Relaxed structures from a DFT study of Bi on Si's site next to interstitial Si in Si (Fd-3m)

They can include metastable forms, forms that only their symmetry keeps from distorting, and reference structures, such as a clean host or a free molecule. Many lattices were held, and may come from another functional. Learned potentials proposed many of the starting structures, and made any amorphous part.

A supercell with the defect (1 Bi and 64 Si atoms, charge +1), relaxed in r2SCAN:
65
Lattice="10.8884 0 0 0 0 10.8885 0 -10.8885 0" pbc="T T T"
Si 0.169 -1.72 0.242
Si 6.107 -10.202 0.684
Bi 0.622 -10.082 0.666
Si 3.459 -7.45 0.696
Si 8.789 -7.421 0.689
Si 0.704 -4.813 0.668
Si 6.126 -4.727 0.65
Si 3.414 -2.057 0.691
Si 8.711 -2.107 0.789
Si 2.058 -6.136 2.047
Si 7.45 -6.068 2.034
Si 4.775 -3.403 2.03
Si 4.772 -8.846 2.051
Si 10.261 -3.437 2.065
Si 7.45 -0.629 2.081
Si 10.011 -8.652 2.241
Si 2.164 -0.735 2.175
Si 0.701 -7.46 3.449
Si 6.129 -7.47 3.393
Si 3.415 -4.762 3.4
Si 8.838 -4.773 3.416
Si 0.697 -2.056 3.446
Si 6.115 -2.058 3.415
Si 3.457 -10.199 3.469
Si 8.809 -10.219 3.473
Si 2.049 -8.858 4.783
Si 7.46 -8.83 4.781
Si 4.77 -6.124 4.759
Si 10.207 -6.133 4.771
Si 2.056 -3.418 4.771
Si 7.49 -3.399 4.763
Si 4.766 -0.692 4.789
Si 10.208 -0.698 4.782
Si 0.673 -10.221 6.129
Si 6.086 -10.199 6.1
Si 3.404 -7.483 6.12
Si 8.845 -7.498 6.131
Si 0.679 -4.789 6.088
Si 6.129 -4.767 6.122
Si 3.389 -2.062 6.142
Si 8.822 -2.039 6.138
Si 2.051 -6.108 7.445
Si 10.189 -3.458 7.427
Si 7.44 -0.645 7.443
Si 10.219 -8.861 7.484
Si 4.773 -8.837 7.464
Si 7.488 -6.14 7.479
Si 4.762 -3.41 7.475
Si 2.033 -0.673 7.496
Si 3.451 -10.229 8.817
Si 8.765 -10.155 8.817
Si 0.684 -7.453 8.791
Si 6.136 -7.503 8.846
Si 3.443 -4.82 8.828
Si 8.866 -4.808 8.827
Si 0.736 -2.198 8.753
Si 6.103 -2.03 8.811
Si 9.354 -1.431 9.411
Si 2.23 -8.674 10.028
Si 7.492 -3.401 10.124
Si 7.474 -8.832 10.238
Si 4.811 -6.127 10.195
Si 10.221 -6.15 10.202
Si 2.104 -3.468 10.208
Si 4.769 -0.694 10.213

A supercell with the defect (1 Bi and 64 Si atoms, charge +1), relaxed in HSE06:
65
Lattice="10.8884 0 0 0 0 10.8885 0 -10.8885 0" pbc="T T T"
Si 0.174 -1.705 0.232
Si 6.106 -10.202 0.684
Bi 0.626 -10.077 0.676
Si 3.457 -7.451 0.696
Si 8.788 -7.42 0.688
Si 0.7 -4.805 0.667
Si 6.121 -4.729 0.655
Si 3.41 -2.056 0.689
Si 8.715 -2.113 0.79
Si 2.056 -6.131 2.043
Si 7.449 -6.07 2.035
Si 4.772 -3.4 2.032
Si 4.77 -8.846 2.052
Si 10.253 -3.445 2.072
Si 7.453 -0.629 2.077
Si 10.013 -8.651 2.239
Si 2.162 -0.731 2.174
Si 0.702 -7.458 3.448
Si 6.127 -7.471 3.393
Si 3.413 -4.761 3.4
Si 8.836 -4.779 3.422
Si 0.692 -2.055 3.44
Si 6.119 -2.058 3.413
Si 3.457 -10.2 3.471
Si 8.809 -10.218 3.473
Si 2.049 -8.858 4.783
Si 7.459 -8.829 4.78
Si 4.768 -6.122 4.759
Si 10.207 -6.136 4.774
Si 2.053 -3.415 4.77
Si 7.492 -3.399 4.765
Si 4.769 -0.695 4.786
Si 10.207 -0.697 4.781
Si 0.672 -10.221 6.128
Si 6.081 -10.197 6.097
Si 3.403 -7.483 6.12
Si 8.845 -7.501 6.133
Si 0.678 -4.788 6.088
Si 6.129 -4.767 6.123
Si 3.391 -2.062 6.14
Si 8.823 -2.036 6.142
Si 2.05 -6.108 7.444
Si 10.189 -3.456 7.428
Si 7.438 -0.637 7.44
Si 10.217 -8.863 7.485
Si 4.772 -8.835 7.465
Si 7.489 -6.139 7.479
Si 4.765 -3.409 7.476
Si 2.037 -0.67 7.491
Si 0.752 -2.203 8.747
Si 3.45 -10.229 8.818
Si 8.765 -10.159 8.82
Si 0.682 -7.453 8.791
Si 6.139 -7.504 8.846
Si 3.448 -4.825 8.826
Si 8.866 -4.803 8.83
Si 6.109 -2.029 8.813
Si 9.356 -1.442 9.397
Si 2.224 -8.677 10.031
Si 7.486 -3.407 10.131
Si 7.474 -8.834 10.239
Si 4.812 -6.13 10.196
Si 10.221 -6.147 10.202
Si 2.112 -3.474 10.205
Si 4.77 -0.694 10.212

A supercell with the defect (1 Bi and 64 Si atoms, charge +1), relaxed in PBEsol:
65
Lattice="10.8884 0 0 0 0 10.8885 0 -10.8885 0" pbc="T T T"
Si 0.212 -1.775 0.266
Bi 0.535 -10.075 0.578
Si 6.12 -4.707 0.646
Si 6.104 -10.2 0.685
Si 3.461 -7.443 0.706
Si 8.783 -7.409 0.698
Si 0.697 -4.803 0.663
Si 3.392 -2.04 0.69
Si 8.728 -2.089 0.804
Si 2.057 -6.123 2.047
Si 7.433 -6.058 2.035
Si 4.763 -3.385 2.026
Si 4.767 -8.847 2.057
Si 10.237 -3.458 2.085
Si 2.111 -0.696 2.131
Si 7.448 -0.619 2.089
Si 10.006 -8.643 2.249
Si 0.712 -7.462 3.447
Si 6.13 -7.475 3.394
Si 3.42 -4.757 3.399
Si 8.826 -4.791 3.434
Si 0.692 -2.053 3.427
Si 6.118 -2.061 3.414
Si 3.442 -10.207 3.458
Si 8.814 -10.221 3.481
Si 2.056 -8.859 4.785
Si 7.466 -8.827 4.784
Si 4.772 -6.124 4.758
Si 10.208 -6.149 4.775
Si 2.059 -3.406 4.76
Si 7.493 -3.395 4.773
Si 4.76 -0.698 4.781
Si 10.211 -0.707 4.782
Si 0.673 -10.221 6.125
Si 6.077 -10.194 6.091
Si 3.405 -7.478 6.12
Si 8.847 -7.504 6.145
Si 0.678 -4.781 6.074
Si 6.128 -4.768 6.125
Si 3.387 -2.06 6.143
Si 8.82 -2.032 6.152
Si 2.047 -6.1 7.436
Si 10.19 -3.458 7.425
Si 7.442 -0.626 7.447
Si 10.222 -8.871 7.495
Si 4.773 -8.83 7.463
Si 7.49 -6.139 7.484
Si 4.766 -3.405 7.476
Si 2.036 -0.666 7.496
Si 3.461 -10.232 8.818
Si 8.788 -10.177 8.846
Si 0.694 -7.455 8.789
Si 6.148 -7.512 8.85
Si 3.456 -4.834 8.82
Si 8.876 -4.812 8.83
Si 0.75 -2.201 8.754
Si 6.114 -2.027 8.809
Si 9.338 -1.494 9.397
Si 2.246 -8.67 10.029
Si 7.507 -3.394 10.125
Si 7.486 -8.837 10.248
Si 10.227 -6.158 10.202
Si 4.821 -6.134 10.196
Si 2.123 -3.48 10.2
Si 4.774 -0.7 10.213

A supercell with the defect (1 Bi and 64 Si atoms, charge +1), relaxed in RPBE:
65
Lattice="10.8884 0 0 0 0 10.8885 0 -10.8885 0" pbc="T T T"
Si 0.211 -1.777 0.263
Bi 0.538 -10.075 0.58
Si 6.107 -10.201 0.685
Si 3.461 -7.446 0.703
Si 8.784 -7.41 0.696
Si 0.698 -4.804 0.666
Si 6.119 -4.713 0.651
Si 3.398 -2.044 0.69
Si 8.727 -2.099 0.799
Si 2.059 -6.126 2.046
Si 7.435 -6.062 2.036
Si 4.765 -3.388 2.03
Si 4.768 -8.848 2.056
Si 10.24 -3.458 2.087
Si 2.117 -0.702 2.133
Si 7.452 -0.625 2.085
Si 10.005 -8.641 2.252
Si 0.711 -7.459 3.448
Si 6.128 -7.473 3.395
Si 3.418 -4.757 3.401
Si 8.825 -4.789 3.433
Si 0.692 -2.051 3.43
Si 6.118 -2.058 3.415
Si 3.442 -10.205 3.457
Si 8.812 -10.22 3.479
Si 2.054 -8.859 4.784
Si 7.463 -8.828 4.784
Si 4.77 -6.122 4.759
Si 10.208 -6.144 4.777
Si 2.056 -3.407 4.762
Si 7.491 -3.396 4.772
Si 4.76 -0.694 4.781
Si 10.209 -0.703 4.783
Si 0.673 -10.22 6.127
Si 6.08 -10.196 6.094
Si 3.406 -7.481 6.12
Si 8.848 -7.505 6.141
Si 0.679 -4.781 6.079
Si 6.129 -4.768 6.125
Si 3.39 -2.06 6.141
Si 8.822 -2.034 6.148
Si 2.05 -6.102 7.437
Si 10.19 -3.456 7.429
Si 7.443 -0.632 7.447
Si 10.222 -8.868 7.494
Si 4.775 -8.831 7.464
Si 7.491 -6.14 7.482
Si 4.766 -3.406 7.476
Si 2.038 -0.667 7.494
Si 3.46 -10.23 8.816
Si 8.784 -10.172 8.84
Si 0.692 -7.451 8.789
Si 6.147 -7.508 8.85
Si 3.454 -4.831 8.821
Si 8.872 -4.809 8.83
Si 0.752 -2.198 8.752
Si 6.112 -2.028 8.812
Si 9.343 -1.484 9.395
Si 2.246 -8.668 10.025
Si 7.499 -3.4 10.129
Si 7.484 -8.836 10.245
Si 10.225 -6.154 10.203
Si 4.819 -6.132 10.197
Si 2.121 -3.478 10.202
Si 4.773 -0.698 10.214
